Relaxed structures from a DFT study of C6H6 adsorbed on Ru/Si-terminated CsCl-type RuSi(110)

They can include metastable forms and reference structures, such as a clean host or a free molecule. Learned potentials proposed many of the starting structures, and made any amorphous part.

A slab (C6H6Ru32Si32), relaxed in rev-vdW-DF2 with the first 32 atoms held:
76
Lattice="10.1525 0 0 -3.3842 9.5719 0 0 0 22.5" pbc="T T F"
Ru 0.846 1.196 6
Si 3.384 1.196 6
Ru 5.922 1.196 6
Si 8.46 1.196 6
Si 0 3.59 6
Ru 2.538 3.59 6
Si 5.076 3.59 6
Ru 7.614 3.59 6
Ru -0.846 5.982 6
Si 1.692 5.982 6
Ru 4.23 5.982 6
Si 6.768 5.982 6
Si -1.692 8.375 6
Ru 0.846 8.375 6
Si 3.384 8.375 6
Ru 5.922 8.375 6
Si 0 0 8.072
Ru 2.538 0 8.072
Si 5.076 0 8.072
Ru 7.614 0 8.072
Ru -0.846 2.393 8.072
Si 1.692 2.393 8.072
Ru 4.23 2.393 8.072
Si 6.768 2.393 8.072
Si -1.692 4.786 8.072
Ru 0.846 4.786 8.072
Si 3.384 4.786 8.072
Ru 5.922 4.786 8.072
Ru -2.538 7.179 8.072
Si 0 7.179 8.072
Ru 2.538 7.179 8.072
Si 5.076 7.179 8.072
Ru 0.85 1.2 10.083
Ru 5.921 1.189 10.084
Ru 2.502 3.616 10.126
Ru 7.621 3.593 10.084
Ru -0.813 5.956 10.124
Ru 4.194 6.006 10.125
Ru 0.882 8.353 10.124
Ru 5.92 8.371 10.083
Si 3.384 1.196 10.171
Si 8.46 1.196 10.156
Si -0.005 3.586 10.206
Si 5.092 3.578 10.183
Si 1.697 5.98 10.247
Si 6.768 5.983 10.171
Si -1.711 8.389 10.182
Si 3.386 8.381 10.205
Ru 2.544 0.021 12.121
Ru 7.636 0.025 12.115
Ru 4.224 2.373 12.113
Ru 9.29 2.364 12.115
Ru 5.938 4.798 12.113
Si -0.068 7.227 12.127
Ru 7.596 7.167 12.121
Si 1.679 2.377 12.242
Si 3.428 4.754 12.187
Si 5.087 7.197 12.242
Si 5.096 0.025 12.263
Si 6.75 2.405 12.292
Ru 0.853 4.806 12.3
Si 8.441 4.758 12.263
Ru 2.527 7.162 12.298
Si -3.367 9.56 12.294
C 0.76 5.764 14.45
C 1.622 6.943 14.455
H -0.303 5.918 14.649
C 1.328 4.487 14.677
C 3.01 6.783 14.685
H 1.154 7.907 14.66
H 0.666 3.65 14.905
H 3.611 7.665 14.911
C 2.716 4.382 15.027
C 3.529 5.49 15.028
H 3.121 3.404 15.293
H 4.583 5.397 15.296

A slab (C6H6Ru32Si32), relaxed in rev-vdW-DF2 with the first 32 atoms held:
76
Lattice="10.1525 0 0 -3.3842 9.5719 0 0 0 22.5" pbc="T T F"
Ru 0.846 1.196 6
Si 3.384 1.196 6
Ru 5.922 1.196 6
Si 8.46 1.196 6
Si 0 3.59 6
Ru 2.538 3.59 6
Si 5.076 3.59 6
Ru 7.614 3.59 6
Ru -0.846 5.982 6
Si 1.692 5.982 6
Ru 4.23 5.982 6
Si 6.768 5.982 6
Si -1.692 8.375 6
Ru 0.846 8.375 6
Si 3.384 8.375 6
Ru 5.922 8.375 6
Si 0 0 8.072
Ru 2.538 0 8.072
Si 5.076 0 8.072
Ru 7.614 0 8.072
Ru -0.846 2.393 8.072
Si 1.692 2.393 8.072
Ru 4.23 2.393 8.072
Si 6.768 2.393 8.072
Si -1.692 4.786 8.072
Ru 0.846 4.786 8.072
Si 3.384 4.786 8.072
Ru 5.922 4.786 8.072
Ru -2.538 7.179 8.072
Si 0 7.179 8.072
Ru 2.538 7.179 8.072
Si 5.076 7.179 8.072
Ru 0.81 1.221 10.125
Ru 5.955 1.17 10.124
Ru 2.536 3.585 10.083
Ru 7.651 3.568 10.124
Ru -0.847 5.975 10.084
Ru 4.234 5.986 10.083
Ru 0.853 8.379 10.084
Ru 5.887 8.402 10.125
Si 3.384 1.197 10.171
Si 8.465 1.194 10.247
Si 0.002 3.596 10.205
Si 5.057 3.603 10.182
Si 1.692 5.983 10.156
Si 6.768 5.983 10.171
Si -1.676 8.364 10.183
Si 3.379 8.372 10.205
Ru 2.555 0.013 12.113
Ru 4.212 2.381 12.121
Si 6.701 2.442 12.127
Ru 0.868 4.812 12.115
Ru 5.928 4.807 12.121
Ru 2.522 7.151 12.115
Ru 7.608 7.16 12.113
Si 1.704 2.411 12.242
Si 5.063 7.163 12.242
Si -3.34 9.541 12.186
Ru 7.624 0.019 12.299
Ru 9.294 2.378 12.298
Si -1.672 4.812 12.263
Si 3.401 4.774 12.294
Si -0.018 7.192 12.292
Si 1.674 9.545 12.263
C 7.531 0.965 14.452
C 8.377 2.155 14.453
H 6.467 1.105 14.653
C -0.384 2.015 14.682
H 7.897 3.114 14.655
C 4.735 9.268 14.68
H 0.203 2.907 14.908
H 4.085 8.422 14.907
C 0.152 0.73 15.027
C 6.124 9.183 15.026
H 1.208 0.653 15.294
H 6.543 8.211 15.293

A slab (C6H6Ru32Si32), relaxed in rev-vdW-DF2 with the first 32 atoms held:
76
Lattice="10.1525 0 0 -3.3842 9.5719 0 0 0 22.5" pbc="T T F"
Ru 0.846 1.196 6
Si 3.384 1.196 6
Ru 5.922 1.196 6
Si 8.46 1.196 6
Si 0 3.59 6
Ru 2.538 3.59 6
Si 5.076 3.59 6
Ru 7.614 3.59 6
Ru -0.846 5.982 6
Si 1.692 5.982 6
Ru 4.23 5.982 6
Si 6.768 5.982 6
Si -1.692 8.375 6
Ru 0.846 8.375 6
Si 3.384 8.375 6
Ru 5.922 8.375 6
Si 0 0 8.072
Ru 2.538 0 8.072
Si 5.076 0 8.072
Ru 7.614 0 8.072
Ru -0.846 2.393 8.072
Si 1.692 2.393 8.072
Ru 4.23 2.393 8.072
Si 6.768 2.393 8.072
Si -1.692 4.786 8.072
Ru 0.846 4.786 8.072
Si 3.384 4.786 8.072
Ru 5.922 4.786 8.072
Ru -2.538 7.179 8.072
Si 0 7.179 8.072
Ru 2.538 7.179 8.072
Si 5.076 7.179 8.072
Ru 0.843 1.195 10.089
Ru 5.928 1.194 10.086
Ru 2.537 3.592 10.085
Ru 7.619 3.593 10.093
Ru -0.879 6.006 10.119
Ru 4.234 5.987 10.091
Ru 0.846 8.37 10.093
Ru 5.949 8.358 10.113
Si 3.386 1.2 10.173
Si 8.457 1.199 10.183
Si 0.003 3.584 10.182
Si 5.073 3.584 10.176
Si 1.695 5.981 10.182
Si 6.765 5.98 10.201
Si -1.691 8.377 10.203
Si 3.378 8.376 10.183
Ru 2.554 0.021 12.121
Ru -0.842 2.388 12.132
Ru 4.228 2.387 12.12
Ru 0.838 4.789 12.118
Ru 5.907 4.758 12.123
Ru 2.539 7.171 12.131
Ru 4.233 9.565 12.125
Si 0.001 0.022 12.217
Si 8.46 4.752 12.215
Si 0.025 7.194 12.231
Si 5.052 7.172 12.215
Ru 7.598 7.181 12.225
Si 5.086 0.003 12.287
Si 1.698 2.41 12.293
Si 6.763 2.375 12.286
Si 3.367 4.768 12.285
H -1.561 6.402 14.713
C 7.664 6.95 14.889
H 6.441 5.16 14.979
H -1.509 8.881 14.99
C 6.465 6.245 15.121
C -2.449 8.338 15.123
C 5.325 6.922 15.548
C 6.558 9.011 15.551
H -0.18 0.518 15.711
H 4.393 6.375 15.705
C 5.371 8.305 15.757
H 4.474 8.834 16.084

A slab (C6H6Ru32Si32), relaxed in rev-vdW-DF2 with the first 32 atoms held:
76
Lattice="10.1525 0 0 -3.3842 9.5719 0 0 0 22.5" pbc="T T F"
Ru 0.846 1.196 6
Si 3.384 1.196 6
Ru 5.922 1.196 6
Si 8.46 1.196 6
Si 0 3.59 6
Ru 2.538 3.59 6
Si 5.076 3.59 6
Ru 7.614 3.59 6
Ru -0.846 5.982 6
Si 1.692 5.982 6
Ru 4.23 5.982 6
Si 6.768 5.982 6
Si -1.692 8.375 6
Ru 0.846 8.375 6
Si 3.384 8.375 6
Ru 5.922 8.375 6
Si 0 0 8.072
Ru 2.538 0 8.072
Si 5.076 0 8.072
Ru 7.614 0 8.072
Ru -0.846 2.393 8.072
Si 1.692 2.393 8.072
Ru 4.23 2.393 8.072
Si 6.768 2.393 8.072
Si -1.692 4.786 8.072
Ru 0.846 4.786 8.072
Si 3.384 4.786 8.072
Ru 5.922 4.786 8.072
Ru -2.538 7.179 8.072
Si 0 7.179 8.072
Ru 2.538 7.179 8.072
Si 5.076 7.179 8.072
Ru 0.845 1.189 10.084
Ru 5.926 1.2 10.083
Ru 2.545 3.594 10.084
Ru 7.581 3.616 10.125
Ru -0.882 6.008 10.126
Ru 4.264 5.956 10.124
Ru 0.845 8.371 10.083
Ru 5.958 8.354 10.124
Si 3.385 1.197 10.156
Si 8.46 1.197 10.171
Si 0.016 3.579 10.183
Si 5.072 3.586 10.206
Si 1.692 5.983 10.171
Si 6.773 5.98 10.248
Si -1.69 8.382 10.205
Si 3.365 8.389 10.182
Ru 2.561 0.026 12.115
Ru 7.62 0.022 12.121
Ru 4.214 2.365 12.115
Ru 9.301 2.374 12.113
Ru 0.863 4.799 12.113
Ru 2.521 7.167 12.121
Si 5.009 7.228 12.127
Si 6.756 2.377 12.242
Si -1.647 4.756 12.186
Si 0.011 7.198 12.241
Si 0.02 0.028 12.263
Si 1.675 2.406 12.292
Si 3.368 4.759 12.263
Ru 5.936 4.803 12.299
Ru 7.599 7.167 12.299
Si 1.71 9.561 12.294
C 5.844 5.736 14.456
C 6.672 6.939 14.451
C 6.453 4.478 14.685
H 4.779 5.859 14.659
C -2.087 6.823 14.677
H 6.177 7.891 14.65
H 5.818 3.62 14.912
H -1.515 7.724 14.903
C 7.845 4.415 15.028
C -1.53 5.547 15.025
H 8.28 3.451 15.296
H -0.473 5.488 15.291

A slab (C6H6Ru32Si32), relaxed in rev-vdW-DF2 with the first 32 atoms held:
76
Lattice="10.1525 0 0 -3.3842 9.5719 0 0 0 22.5" pbc="T T F"
Ru 0.846 1.196 6
Si 3.384 1.196 6
Ru 5.922 1.196 6
Si 8.46 1.196 6
Si 0 3.59 6
Ru 2.538 3.59 6
Si 5.076 3.59 6
Ru 7.614 3.59 6
Ru -0.846 5.982 6
Si 1.692 5.982 6
Ru 4.23 5.982 6
Si 6.768 5.982 6
Si -1.692 8.375 6
Ru 0.846 8.375 6
Si 3.384 8.375 6
Ru 5.922 8.375 6
Si 0 0 8.072
Ru 2.538 0 8.072
Si 5.076 0 8.072
Ru 7.614 0 8.072
Ru -0.846 2.393 8.072
Si 1.692 2.393 8.072
Ru 4.23 2.393 8.072
Si 6.768 2.393 8.072
Si -1.692 4.786 8.072
Ru 0.846 4.786 8.072
Si 3.384 4.786 8.072
Ru 5.922 4.786 8.072
Ru -2.538 7.179 8.072
Si 0 7.179 8.072
Ru 2.538 7.179 8.072
Si 5.076 7.179 8.072
Ru 0.854 1.202 10.082
Ru 5.915 1.192 10.082
Ru 2.536 3.581 10.082
Ru 7.586 3.595 10.09
Ru -0.86 6.008 10.091
Ru 4.245 5.957 10.091
Ru 0.848 8.384 10.082
Ru 5.951 8.37 10.091
Si 3.384 1.197 10.165
Si 8.461 1.197 10.17
Si -0.013 3.599 10.192
Si 5.071 3.581 10.181
Si 1.692 5.982 10.17
Si -1.686 8.384 10.181
Si 3.397 8.367 10.191
Si 6.769 5.982 10.251
Ru 2.55 0.017 12.114
Ru 7.612 0.015 12.119
Ru 4.219 2.377 12.114
Ru 9.309 2.379 12.119
Ru 0.861 4.788 12.119
Ru 2.523 7.177 12.119
Si 5.078 -0.001 12.247
Si 1.691 2.394 12.247
Si 6.792 2.401 12.208
Si 3.384 4.811 12.208
Ru 5.919 4.779 12.223
Ru -2.533 7.186 12.223
Si 0.001 7.154 12.208
Si 6.745 9.565 12.208
Si -1.618 4.735 12.612
Si 5.003 7.231 12.61
C 6.624 4.561 14.465
C 8.002 5.113 14.503
C 5.476 5.371 14.464
C -2.092 6.597 14.465
C 5.534 6.855 14.502
C 6.913 7.407 14.464
H 6.51 3.511 14.747
H 4.525 4.912 14.745
H -1.141 7.056 14.747
H 7.027 8.457 14.745
H -1.499 4.654 15.259
H 4.883 7.314 15.258
